Relaxed structures: Im-3m Na(100) on Fd-3m LaPt2(100)

9 cells of Na(100) on 5 of LaPt2(100), with [010] along [01-3]; the film is strained by −1.7% and −1.7% in the plane and +3.0% along its normal. The learned potential PET-MAD placed the film on the substrate, for up to three pairs of terminations. DFT then relaxed up to 6 Å on each side of the interface, with the rest of the substrate held and the rest of the film rigid, and the same atoms of each slab alone.

The interface (La30Na54Pt60), relaxed in r2SCAN+rVV10:
144
Lattice="5.516 11.032 0 -11.032 5.516 0 0 0 36" pbc="T T F"
Pt -3.798 2.745 6.569
Pt -9.314 8.261 6.569
Pt -3.798 8.261 6.569
Pt 1.718 8.261 6.569
Pt -3.798 13.777 6.569
La -8.122 5.524 6.878
La -2.606 5.524 6.878
La -8.122 11.04 6.878
La -2.606 11.04 6.878
La 2.91 11.04 6.878
Pt -0.09 1.399 8.086
Pt -5.589 4.11 8.095
Pt -0.074 4.11 8.095
Pt -5.606 6.915 8.086
Pt -0.09 6.915 8.086
Pt -5.589 9.626 8.095
Pt -0.074 9.626 8.095
Pt -5.606 12.431 8.086
Pt -0.09 12.431 8.086
Pt -5.589 15.142 8.095
La -2.668 2.764 9.057
La -8.184 8.28 9.057
La -2.668 8.28 9.057
La 2.848 8.28 9.057
La -2.668 13.796 9.057
Pt -9.664 5.521 9.982
Pt -6.921 5.514 10.009
Pt -4.148 5.521 9.982
Pt -1.405 5.514 10.009
Pt 1.368 5.521 9.982
Pt -6.921 11.03 10.009
Pt -4.148 11.037 9.982
Pt -1.405 11.03 10.009
Pt 1.368 11.037 9.982
Pt 4.111 11.03 10.009
La -5.469 2.755 10.975
La 0.047 2.755 10.975
La -5.469 8.271 10.975
La 0.047 8.271 10.975
La -5.469 13.787 10.975
Pt -2.758 1.379 11.958
Pt -8.274 4.137 11.958
Pt -2.758 4.137 11.958
Pt -8.274 6.895 11.958
Pt -2.758 6.895 11.958
Pt 2.758 6.895 11.958
Pt -8.274 9.653 11.958
Pt -2.758 9.653 11.958
Pt 2.758 9.653 11.958
Pt -2.758 12.411 11.958
La -11.022 5.518 12.935
La -0.058 5.478 12.933
La -5.454 5.49 12.963
La -5.434 11.047 12.955
La -0.035 11.071 12.953
Pt -4.216 8.276 13.848
Pt 1.366 8.283 13.813
Pt 1.302 2.744 13.851
Pt -4.187 2.789 13.876
Pt -1.458 2.78 13.937
Pt -6.988 8.269 13.945
Pt -1.369 8.264 13.866
Pt 4.112 8.283 13.887
Pt -4.165 13.751 13.884
Pt -1.431 13.765 13.908
La -8.243 11.034 14.802
La 2.813 11.03 14.833
La -8.252 5.507 14.851
La -2.68 5.848 15.113
La -2.67 10.68 15.103
Pt 0.075 6.86 15.731
Pt -5.621 4.139 15.849
Pt -0.057 4.138 15.843
Pt -5.605 6.879 15.829
Pt -5.623 9.677 15.841
Pt 0.043 9.656 15.758
Pt -5.645 12.41 15.842
Pt -5.581 15.165 15.829
Pt -0.067 1.372 15.861
Pt -0.077 12.406 15.855
La -2.774 13.757 16.747
La -2.849 2.752 16.785
La 2.699 8.244 16.785
La -8.488 8.303 16.849
Pt 1.57 11.038 17.515
Pt -9.46 5.443 17.569
Pt -3.945 5.375 17.637
Pt 1.572 5.537 17.577
Pt -4.017 11.195 17.617
La -4.14 8.29 17.92
Na -6.704 5.668 18.307
Na -0.25 8.157 18.33
Na 4.298 10.959 18.275
Na -1.124 5.271 18.43
Na -1.21 11.088 18.427
Na -6.753 10.905 18.496
Na -5.295 13.764 18.835
Na -5.285 3.06 19.138
Na 0.446 2.115 19.44
Na 1.66 11.502 20.363
Na -8.662 4.514 20.501
Na 1.545 4.927 20.462
Na -3.38 5.708 20.601
Na -4.031 11.123 20.597
Na 2.541 8.029 20.657
Na -6.795 7.888 20.842
Na -1.129 9.079 21.411
Na 4.664 10.832 21.715
Na -1.984 3.015 22.698
Na -1.561 12.431 22.72
Na -5.77 4.811 22.962
Na -5.37 13.581 23.009
Na -0.129 6.403 23.142
Na -9.244 6.943 23.143
Na -4.002 8.39 23.075
Na -7.325 10.478 23.137
Na 1.682 10.188 23.456
Na 0.832 3.862 25.355
Na -2.846 5.701 25.355
Na -6.523 7.54 25.355
Na 2.67 7.54 25.355
Na -1.007 9.378 25.355
Na -4.684 11.217 25.355
Na 4.509 11.217 25.355
Na 0.832 13.056 25.355
Na -2.846 14.894 25.355
Na -1.925 2.943 27.48
Na -5.602 4.782 27.48
Na -9.279 6.62 27.48
Na -0.086 6.62 27.48
Na -3.763 8.459 27.48
Na -7.441 10.297 27.48
Na 1.753 10.297 27.48
Na -1.925 12.136 27.48
Na -5.602 13.975 27.48
Na 0.84 3.864 29.702
Na -2.837 5.703 29.702
Na -6.514 7.541 29.702
Na 2.679 7.541 29.702
Na -0.998 9.38 29.702
Na -4.676 11.219 29.702
Na 4.518 11.219 29.702
Na 0.84 13.057 29.702
Na -2.837 14.896 29.702

The strained slab of Im-3m Na(100) alone (Na54), relaxed in r2SCAN+rVV10:
54
Lattice="5.516 11.032 0 -11.032 5.516 0 0 0 24" pbc="T T F"
Na -1.922 2.93 6.584
Na -5.6 4.769 6.584
Na -9.277 6.607 6.584
Na -0.084 6.607 6.584
Na -3.761 8.446 6.584
Na -7.438 10.285 6.584
Na 1.755 10.285 6.584
Na -1.922 12.123 6.584
Na -5.6 13.962 6.584
Na 0.83 3.849 8.805
Na -2.848 5.687 8.805
Na -6.525 7.526 8.805
Na 2.668 7.526 8.805
Na -1.009 9.365 8.805
Na -4.687 11.203 8.805
Na 4.507 11.203 8.805
Na 0.83 13.042 8.805
Na -2.848 14.881 8.805
Na -1.931 2.929 10.933
Na -5.609 4.767 10.933
Na -9.286 6.606 10.933
Na -0.093 6.606 10.933
Na -3.77 8.444 10.933
Na -7.447 10.283 10.933
Na 1.746 10.283 10.933
Na -1.931 12.122 10.933
Na -5.609 13.96 10.933
Na 0.826 3.849 13.069
Na -2.852 5.688 13.069
Na -6.529 7.526 13.069
Na 2.664 7.526 13.069
Na -1.013 9.365 13.069
Na -4.69 11.204 13.069
Na 4.503 11.204 13.069
Na 0.826 13.042 13.069
Na -2.852 14.881 13.069
Na -1.93 2.929 15.194
Na -5.608 4.768 15.194
Na -9.285 6.607 15.194
Na -0.092 6.607 15.194
Na -3.769 8.445 15.194
Na -7.446 10.284 15.194
Na 1.747 10.284 15.194
Na -1.93 12.123 15.194
Na -5.608 13.961 15.194
Na 0.835 3.851 17.416
Na -2.843 5.689 17.416
Na -6.52 7.528 17.416
Na 2.673 7.528 17.416
Na -1.004 9.367 17.416
Na -4.681 11.205 17.416
Na 4.512 11.205 17.416
Na 0.835 13.044 17.416
Na -2.843 14.883 17.416

The interface (La30Na54Pt60), relaxed in r2SCAN+rVV10:
144
Lattice="5.516 11.032 0 -11.032 5.516 0 0 0 35.84" pbc="T T F"
La -0.008 0.01 6.522
La -5.524 5.526 6.522
La -0.008 5.526 6.522
La -5.524 11.042 6.522
La -0.008 11.042 6.522
Pt -4.081 2.755 7.471
Pt -1.438 2.763 7.468
Pt -9.597 8.27 7.471
Pt -6.954 8.279 7.468
Pt -4.081 8.27 7.471
Pt -1.438 8.279 7.468
Pt 1.435 8.27 7.471
Pt 4.078 8.279 7.468
Pt -4.081 13.786 7.471
Pt -1.438 13.795 7.468
La -8.279 5.52 8.419
La -2.763 5.52 8.419
La 2.753 5.52 8.419
La -2.763 11.036 8.419
La 2.753 11.036 8.419
Pt -0.006 1.363 9.338
Pt -5.516 4.152 9.341
Pt 0 4.152 9.341
Pt -5.522 6.879 9.338
Pt -0.006 6.879 9.338
Pt -5.516 9.668 9.341
Pt 0 9.668 9.341
Pt -5.522 12.395 9.338
Pt -0.006 12.395 9.338
Pt -5.516 15.184 9.341
La -2.757 2.763 10.356
La -8.273 8.279 10.356
La -2.757 8.279 10.356
La 2.759 8.279 10.356
La -2.757 13.795 10.356
Pt -9.647 5.517 11.314
Pt -6.891 5.516 11.321
Pt -4.131 5.517 11.314
Pt -1.375 5.516 11.321
Pt 1.385 5.517 11.314
Pt -6.891 11.032 11.321
Pt -4.131 11.033 11.314
Pt -1.375 11.032 11.321
Pt 1.385 11.033 11.314
Pt 4.141 11.032 11.321
La -0.001 2.743 12.299
La -5.514 8.277 12.309
La 0.004 8.281 12.309
La -5.511 13.806 12.303
La 0 13.786 12.295
Pt -8.28 6.899 13.219
Pt 2.777 6.905 13.243
Pt -8.295 9.658 13.237
Pt 2.77 9.657 13.243
Pt 2.737 12.419 13.244
Pt -8.261 4.133 13.255
Pt -2.757 4.133 13.254
Pt -2.768 6.9 13.257
Pt -2.747 9.657 13.262
Pt -2.766 12.418 13.262
La -5.459 5.476 14.269
La -0.079 5.491 14.261
La 5.507 11.026 14.276
La -5.453 11.085 14.264
La -0.038 11.073 14.281
Pt -6.918 8.27 15.111
Pt 1.403 8.293 15.144
Pt -1.398 2.741 15.176
Pt -4.117 2.791 15.202
Pt -9.66 8.229 15.166
Pt -4.145 8.3 15.189
Pt -1.369 8.255 15.189
Pt 4.157 8.316 15.206
Pt -4.105 13.796 15.22
Pt -1.371 13.754 15.197
La -8.274 5.484 16.208
La 2.75 5.542 16.177
La 2.765 11.106 16.261
La -2.788 5.848 16.52
La -2.753 10.781 16.488
Pt -0.013 4.191 16.969
Pt 0.114 6.842 17.024
Pt -5.616 6.88 16.993
Pt -5.66 9.739 16.973
Pt 0.05 9.698 17.004
Pt -0.033 1.363 17.091
Pt -5.513 4.172 17.078
Pt -5.491 12.409 17.089
Pt 0.062 12.411 17.103
Pt -5.454 15.218 17.134
Na -8.361 8.328 18.009
Na 2.746 8.269 18.012
Na -2.635 13.744 18.022
Na -2.61 2.939 18.076
Na -4.458 8.408 19.147
Na -0.994 8.141 19.247
Na -6.282 5.673 19.483
Na 0.729 10.865 19.505
Na -9.593 5.677 19.623
Na -6.418 10.957 19.577
Na 0.382 4.991 19.713
Na -5.345 13.777 19.707
Na -5.387 2.794 19.805
Na 4.026 11.463 19.791
Na -2.518 11 20.439
Na -3.169 5.814 20.708
Na 2.065 8.192 21.223
Na -7.498 8.239 21.357
Na -2.696 3.226 22.613
Na -2.788 13.544 22.561
Na 0.695 1.891 22.833
Na -4.488 9.256 22.817
Na -0.969 7.531 22.869
Na 4.702 9.484 22.935
Na 0.802 11.186 22.905
Na -6.251 5.476 22.959
Na -8.238 11.078 23.029
Na -1.829 1.029 25.148
Na -5.506 2.868 25.148
Na -9.184 4.707 25.148
Na 0.01 4.707 25.148
Na -3.668 6.546 25.148
Na -7.345 8.384 25.148
Na 1.848 8.384 25.148
Na -1.829 10.223 25.148
Na -5.506 12.062 25.148
Na 0.931 1.949 27.273
Na -2.746 3.787 27.273
Na -6.424 5.626 27.273
Na 2.77 5.626 27.273
Na -0.908 7.465 27.273
Na -4.585 9.303 27.273
Na 4.608 9.303 27.273
Na 0.931 11.142 27.273
Na -2.746 12.981 27.273
Na -1.82 1.031 29.495
Na -5.497 2.87 29.495
Na -9.175 4.709 29.495
Na 0.018 4.709 29.495
Na -3.659 6.547 29.495
Na -7.336 8.386 29.495
Na 1.857 8.386 29.495
Na -1.82 10.225 29.495
Na -5.497 12.063 29.495

The interface (La30Na54Pt60), relaxed in r2SCAN+rVV10:
144
Lattice="5.516 11.032 0 -11.032 5.516 0 0 0 36" pbc="T T F"
Pt -4.067 2.758 6.519
Pt -1.446 2.756 6.516
Pt -9.583 8.274 6.519
Pt -6.962 8.272 6.516
Pt -4.067 8.274 6.519
Pt -1.446 8.272 6.516
Pt 1.449 8.274 6.519
Pt 4.07 8.272 6.516
Pt -4.067 13.79 6.519
Pt -1.446 13.788 6.516
La -8.265 5.522 6.809
La -2.749 5.522 6.809
La -8.265 11.038 6.809
La -2.749 11.038 6.809
La 2.767 11.038 6.809
Pt 0.001 1.368 8.338
Pt -5.513 4.144 8.343
Pt 0.002 4.144 8.343
Pt -5.515 6.884 8.338
Pt 0.001 6.884 8.338
Pt -5.513 9.66 8.343
Pt 0.002 9.66 8.343
Pt -5.515 12.4 8.338
Pt 0.001 12.4 8.338
Pt -5.513 15.176 8.343
La -2.758 2.76 9.167
La -8.274 8.276 9.167
La -2.758 8.276 9.167
La 2.758 8.276 9.167
La -2.758 13.792 9.167
Pt -9.639 5.517 10.224
Pt -6.898 5.514 10.23
Pt -4.123 5.517 10.224
Pt -1.382 5.514 10.23
Pt 1.393 5.517 10.224
Pt -6.898 11.03 10.23
Pt -4.123 11.033 10.224
Pt -1.382 11.03 10.23
Pt 1.393 11.033 10.224
Pt 4.134 11.03 10.23
La -5.516 2.758 11.185
La 0 2.758 11.185
La -5.516 8.274 11.185
La 0 8.274 11.185
La -5.516 13.79 11.185
Pt -8.278 4.152 12.145
Pt -8.226 6.898 12.127
Pt -2.771 6.916 12.139
Pt 2.769 6.886 12.145
Pt -8.239 9.666 12.144
Pt -2.762 4.145 12.227
Pt 2.782 9.646 12.16
Pt -2.778 9.674 12.154
Pt -2.762 12.405 12.156
Pt 2.758 12.405 12.208
La -5.505 11.033 13.141
La -5.316 5.547 13.202
La -0.142 5.522 13.174
La 0.132 11.026 13.161
La 5.37 10.992 13.192
Pt -9.64 8.282 13.986
Pt -1.403 8.293 14.03
Pt 1.357 8.264 14.018
Pt -4.12 8.27 14.127
Pt -4.216 13.81 14.08
Pt -1.455 13.793 14.085
Pt -4.194 2.731 14.174
Pt -1.343 2.726 14.176
Pt -6.883 8.304 14.165
Pt 4.059 8.254 14.163
La -8.236 5.589 14.866
La -8.246 11.034 14.964
La -2.802 11.029 15.014
La -2.742 4.802 15.717
La 2.827 11.621 15.687
Pt -0.061 6.824 15.917
Pt -0.006 9.721 15.911
Pt 0.302 1.337 16.034
Pt 0.249 4.157 16.038
Pt -5.728 4.129 16.111
Pt -5.487 6.818 16.075
Pt -5.567 12.385 16.149
Pt -0.222 12.371 16.098
Pt -5.69 15.229 16.114
Pt -5.458 9.652 16.162
La -2.624 8.062 16.729
La 2.469 8.384 16.782
La -3.126 13.944 16.817
La -8.282 8.282 16.922
La -4.931 2.655 18.309
Na -1.106 2.739 18.272
Na -6.944 10.999 18.509
Na -6.605 5.526 18.587
Na 0.096 5.833 18.558
Na -10.301 5.721 18.714
Na -0.172 10.28 18.652
Na -3.653 11.107 18.664
Na -5.154 8.201 18.95
Na -5.934 13.875 19.032
Na -3.131 5.44 20.313
Na 3.018 10.937 20.292
Na -3.055 14.253 20.868
Na 1.963 7.29 20.951
Na -1.907 8.82 21.049
Na 0.465 3.566 21.081
Na -7.603 7.378 21.189
Na -5.557 10.78 21.514
Na -0.22 12.29 21.548
Na -2.646 2.593 22.749
Na -6.043 4.513 22.772
Na -10.315 6.005 22.831
Na -6.347 13.776 22.947
Na -0.86 6.165 23.106
Na -4.544 7.869 23.064
Na 1.045 9.74 23.207
Na -8.266 10.027 23.346
Na -2.844 11.622 23.319
Na 0.05 3.435 25.265
Na -3.627 5.273 25.265
Na -7.304 7.112 25.265
Na 1.889 7.112 25.265
Na -1.789 8.95 25.265
Na -5.466 10.789 25.265
Na 3.727 10.789 25.265
Na 0.05 12.628 25.265
Na -3.627 14.466 25.265
Na -2.706 2.515 27.39
Na -6.383 4.354 27.39
Na -10.06 6.192 27.39
Na -0.867 6.193 27.39
Na -4.545 8.031 27.39
Na -8.222 9.87 27.39
Na 0.971 9.87 27.39
Na -2.706 11.709 27.39
Na -6.383 13.547 27.39
Na 0.059 3.436 29.612
Na -3.618 5.275 29.612
Na -7.296 7.114 29.612
Na 1.898 7.114 29.612
Na -1.78 8.952 29.612
Na -5.457 10.791 29.612
Na 3.736 10.791 29.612
Na 0.059 12.63 29.612
Na -3.618 14.468 29.612
